Relaxed structures: P63mc CdBr2(0001) [4H polytype] on P-3m1 MgBr2(0001)

1 cell of CdBr2(0001) on 1 of MgBr2(0001), with [2-1-10] along [11-20]; the film is strained by −4.2% and −4.2% in the plane and +4.5% along its normal. The learned potential PET-MAD placed the film on the substrate, for up to three pairs of terminations. DFT then relaxed up to 6 Å on each side of the interface, with the rest of the substrate held and the rest of the film rigid, and the same atoms of each slab alone.

The interface (14 Br, 4 Cd and 3 Mg atoms), relaxed in r2SCAN+rVV10:
21
Lattice="3.8236 0 0 -1.9118 3.3114 0 0 0 56" pbc="T T F"
Br 1.914 1.105 7.155
Mg 0 0.002 8.658
Br 0.003 2.209 10.153
Br 1.912 1.104 13.413
Mg 0 0 14.91
Br 0 2.208 16.408
Br 1.89 1.095 19.687
Mg 1.888 3.304 21.187
Br -0.023 2.2 22.691
Br 1.879 3.298 25.941
Cd -0.033 2.195 27.583
Br 1.877 1.09 29.227
Br 1.864 3.291 32.447
Cd 1.864 1.083 34.098
Br -0.047 2.187 35.752
Br 1.867 3.292 39.033
Cd -0.045 2.188 40.685
Br 1.867 1.085 42.34
Br 1.866 3.288 45.561
Cd 1.866 1.079 47.2
Br -0.046 2.183 48.845

The strained slab of P63mc CdBr2(0001) [4H polytype] alone (8 Br and 4 Cd atoms), relaxed in r2SCAN+rVV10:
12
Lattice="3.8236 0 0 -1.9118 3.3114 0 0 0 36" pbc="T T F"
Br 1.869 3.291 6.547
Cd -0.041 2.187 8.196
Br 1.868 1.083 9.836
Br 1.864 3.291 13.055
Cd 1.864 1.083 14.706
Br -0.047 2.187 16.36
Br 1.867 3.292 19.641
Cd -0.045 2.188 21.293
Br 1.867 1.085 22.948
Br 1.866 3.288 26.169
Cd 1.866 1.079 27.808
Br -0.046 2.183 29.453
